Relaxed point defects in SrMg6In6 (Immm)

Each is one defect in a periodic cell, named by the atoms that it adds and removes. Nearby atoms may have rearranged, and its site needn't be the most stable one. Unless it was free, the lattice is the bulk crystal's, which may come from another functional.

One Sr vacancy (In24Mg24Sr3), relaxed in r2SCAN:
51
Lattice="-6.1882 9.8437 0 0 -19.6873 0 12.3765 -9.8437 10.4799" pbc="T T T"
In 0 -16.367 0
In 0 -13.347 0
Mg -3.121 -12.144 0
Sr 0 -9.844 0
Mg -3.121 -7.543 0
In 0 -6.34 0
In 0 -3.32 0
Mg -3.067 -2.301 0
Mg -3.067 2.301 0
In -3.094 -4.922 1.585
In -3.094 4.922 1.585
In -3.114 -9.844 2.007
In -3.075 0 2.007
Mg 1.547 -17.221 2.623
Mg -1.547 -12.308 2.611
Mg 1.547 -12.308 2.611
Mg -1.547 -7.379 2.611
Mg 1.547 -7.379 2.611
Mg -1.547 -2.467 2.623
Mg 1.547 -2.467 2.623
Mg -1.547 2.467 2.623
In 0 -14.764 3.303
In 0 -4.924 3.303
In 0 0 3.541
In 0 -9.844 3.63
Mg 6.188 -22.242 5.244
In 3.094 -18.213 5.24
Mg 6.188 -17.133 5.244
Sr 3.094 -14.766 5.24
In 3.094 -11.318 5.24
In 3.094 -8.369 5.24
Sr 3.094 -4.922 5.24
Mg 0 -2.555 5.236
In 3.094 -1.474 5.24
Mg 0 2.555 5.236
In 6.188 -19.687 6.939
In 6.188 -9.844 6.85
In 6.188 -14.764 7.177
In 6.188 -4.924 7.177
Mg 7.735 -22.154 7.856
Mg 4.641 -17.221 7.856
Mg 7.735 -17.221 7.856
Mg 4.641 -12.308 7.869
Mg 7.735 -12.308 7.869
Mg 4.641 -7.379 7.869
Mg 7.735 -7.379 7.869
Mg 4.641 -2.467 7.856
In 9.263 -19.687 8.473
In 9.302 -9.844 8.473
In 9.282 -24.609 8.895
In 9.282 -14.766 8.895

One Mg vacancy (In24Mg23Sr4), relaxed in r2SCAN:
51
Lattice="-6.1882 9.8437 0 0 -19.6873 0 12.3765 -9.8437 10.4799" pbc="T T T"
Mg -3.094 -12.165 0.018
Sr -0.026 -9.823 0.012
In -0.023 -6.393 0.006
Mg -3.092 -2.343 0.004
Mg -3.098 2.33 0.001
Mg -3.217 -7.501 0.097
In -3.231 -4.946 1.646
In -3.053 4.901 1.612
In -3.078 0.013 1.967
In -3.182 -9.794 2.065
Mg -1.547 -12.305 2.62
Mg 1.546 -12.269 2.626
Mg 1.547 -7.383 2.62
Mg -1.547 -2.461 2.62
Mg 1.548 -2.497 2.614
Mg -1.427 2.419 2.577
Mg -1.667 -7.341 2.663
In 0.088 -14.815 3.175
In -0.016 -4.935 3.273
In -0.041 -9.823 3.628
In 0.137 0.024 3.594
Mg 0.123 2.579 5.143
In 3.095 -18.238 5.248
Mg 0 -12.444 5.222
In 3.11 -11.31 5.244
In 3.117 -8.373 5.234
Mg 0.003 -7.252 5.239
Sr 3.12 -4.942 5.228
Mg -0.002 -2.579 5.236
In 3.09 -1.506 5.244
Sr 3.109 -14.747 5.261
In 6.17 -19.688 6.824
In 6.172 -9.83 6.828
In 6.192 -14.771 7.229
In 6.2 -4.932 7.166
Mg 7.735 -22.148 7.86
Mg 4.641 -17.226 7.86
Mg 7.741 -17.232 7.866
Mg 4.639 -12.29 7.864
Mg 7.735 -12.305 7.86
Mg 4.641 -7.383 7.86
Mg 7.729 -7.377 7.853
Mg 4.643 -2.476 7.856
In 9.278 -9.838 8.491
In 9.27 -19.677 8.554
In 9.301 -24.608 8.896
In 9.299 -14.779 8.892
In 6.188 -16.214 10.472
In 6.193 -13.26 10.475
In 12.361 -13.299 10.476
Sr 6.173 -0.019 10.458

One In vacancy (In23Mg24Sr4), relaxed in r2SCAN:
51
Lattice="-6.1882 9.8437 0 0 -19.6873 0 12.3765 -9.8437 10.4799" pbc="T T T"
In 0 -13.304 0
Mg -3.097 -12.207 0.001
Sr 0 -9.844 0.024
Mg -3.097 -7.48 0.001
In 0 -6.383 0
Mg -3.091 -2.363 0.001
Mg -3.091 2.363 0.001
In -3.094 -4.922 1.652
In -3.094 4.922 1.652
In -3.097 -9.844 1.904
In -3.091 0 1.904
Mg 1.552 -17.272 2.62
Mg -1.555 -12.297 2.62
Mg 1.555 -12.297 2.62
Mg -1.555 -7.391 2.62
Mg 1.555 -7.391 2.62
Mg -1.552 -2.415 2.62
Mg 1.552 -2.415 2.62
Mg -1.552 2.415 2.62
In 0 -14.785 3.282
In 0 -4.902 3.282
In 0 -9.844 3.633
In 3.049 -18.221 5.242
Sr 3.094 -14.766 5.241
Mg 0 -12.41 5.235
In 3.139 -11.31 5.242
In 3.139 -8.377 5.242
Mg 0 -7.277 5.235
Sr 3.094 -4.922 5.241
Mg 0 -2.505 5.235
In 3.049 -1.467 5.242
Mg 0 2.505 5.235
In 6.188 -19.687 6.851
In 6.188 -9.844 6.894
In 6.188 -14.763 7.141
In 6.188 -4.924 7.141
Mg 7.742 -22.144 7.845
Mg 4.634 -17.231 7.845
Mg 7.742 -17.231 7.845
Mg 4.634 -2.457 7.845
Mg 4.64 -12.316 7.862
Mg 7.737 -12.316 7.862
Mg 4.64 -7.371 7.862
Mg 7.737 -7.371 7.862
In 9.305 -19.687 8.564
In 9.26 -9.844 8.564
In 9.282 -24.609 8.864
In 9.282 -14.766 8.864
Sr 6.188 -19.687 10.45
In 6.188 -16.246 10.475
In 6.188 -3.442 10.475
